Relaxed structures: Tl(0001) on Ta2C(01−11) (anti-CdI2 structure)

The metal film is strained to fit the substrate, and the learned potential PET-MAD placed it. DFT then relaxed the substrate's upper half and the film's two nearest planes, with the rest of the film rigid.

The strained film alone (28 Tl atoms), relaxed in r2SCAN+rVV10:
28
Lattice="1.5514 5.6171 0 -10.8599 5.6171 0 0 0 29.6696" pbc="T T F"
Tl -3.595 3.976 15.283
Tl -6.934 4.767 15.366
Tl -0.255 3.264 15.568
Tl -10.247 5.649 15.669
Tl -1.171 6.439 15.801
Tl -4.472 7.15 15.797
Tl -7.76 8.018 15.767
Tl -5.242 3.99 18.279
Tl -2.003 3.208 18.397
Tl -8.523 4.766 18.432
Tl -9.553 7.99 18.508
Tl 0.523 5.563 18.567
Tl -2.847 6.392 18.629
Tl -6.19 7.181 18.599
Tl -2.544 1.348 21.28
Tl -0.106 3.756 21.28
Tl -3.431 4.558 21.28
Tl -6.755 5.36 21.28
Tl -10.08 6.163 21.28
Tl -4.317 7.768 21.28
Tl -7.642 8.57 21.28
Tl -2.027 3.221 24.038
Tl -5.351 4.023 24.038
Tl -8.676 4.825 24.038
Tl 0.411 5.628 24.038
Tl -2.913 6.43 24.038
Tl -6.238 7.233 24.038
Tl -9.562 8.035 24.038

The substrate's slab alone (16 C and 32 Ta atoms), relaxed in r2SCAN+rVV10:
48
Lattice="1.5514 5.6171 0 -10.8599 5.6171 0 0 0 29.6696" pbc="T T F"
C -3.103 2.546 5.5
C 0 2.546 5.5
C -7.757 8.163 5.5
C -4.654 8.163 5.5
Ta -1.551 1.054 5.564
Ta -9.308 6.671 5.564
Ta -6.205 6.671 5.564
Ta -3.102 6.671 5.564
Ta -7.757 4.025 5.847
Ta -4.654 4.025 5.847
Ta -1.551 4.025 5.847
Ta -9.308 9.642 5.847
Ta -3.103 2.325 7.819
Ta 0 2.325 7.819
Ta -7.757 7.942 7.819
Ta -4.654 7.942 7.819
C -4.654 3.856 7.987
C -1.551 3.856 7.987
C -9.309 9.473 7.987
C -6.206 9.473 7.987
Ta -9.309 5.385 8.175
Ta -6.206 5.385 8.175
Ta -3.103 5.385 8.175
Ta 0 5.385 8.175
Ta -4.654 3.613 10.16
Ta -1.551 3.613 10.16
Ta -9.309 9.23 10.16
Ta -6.206 9.23 10.16
C -9.309 5.142 10.347
C -6.206 5.142 10.347
C -3.103 5.142 10.347
C 0 5.142 10.347
Ta 0 1.056 10.515
Ta -7.757 6.674 10.515
Ta -4.654 6.674 10.515
Ta -1.551 6.674 10.515
Ta -9.308 4.973 12.488
Ta -6.205 4.973 12.488
Ta -3.103 4.973 12.488
Ta 0 4.973 12.488
C 0 0.836 12.835
Ta -1.551 2.327 12.77
C -7.757 6.453 12.835
C -4.654 6.453 12.835
C -1.551 6.453 12.835
Ta -9.309 7.945 12.77
Ta -6.206 7.945 12.77
Ta -3.103 7.945 12.77

The strained film alone (28 Tl atoms), relaxed in r2SCAN+rVV10:
28
Lattice="1.5514 5.6171 0 -10.8599 5.6171 0 0 0 29.6696" pbc="T T F"
Tl -1.877 1.31 14.933
Tl 0.561 3.717 14.933
Tl -2.763 4.52 14.933
Tl -6.088 5.322 14.933
Tl -9.412 6.125 14.933
Tl -3.65 7.73 14.933
Tl -6.974 8.532 14.933
Tl -1.146 3.304 17.768
Tl -4.471 4.106 17.768
Tl -7.795 4.909 17.768
Tl 1.292 5.711 17.768
Tl -2.033 6.514 17.768
Tl -5.357 7.316 17.768
Tl -8.682 8.119 17.768
Tl -1.81 1.34 20.528
Tl 0.628 3.748 20.528
Tl -2.696 4.55 20.528
Tl -6.021 5.353 20.528
Tl -9.345 6.155 20.528
Tl -3.583 7.76 20.528
Tl -6.907 8.562 20.528
Tl -1.293 3.213 23.287
Tl -4.617 4.015 23.287
Tl -7.942 4.818 23.287
Tl 1.145 5.62 23.287
Tl -2.179 6.423 23.287
Tl -5.504 7.225 23.287
Tl -8.828 8.028 23.287
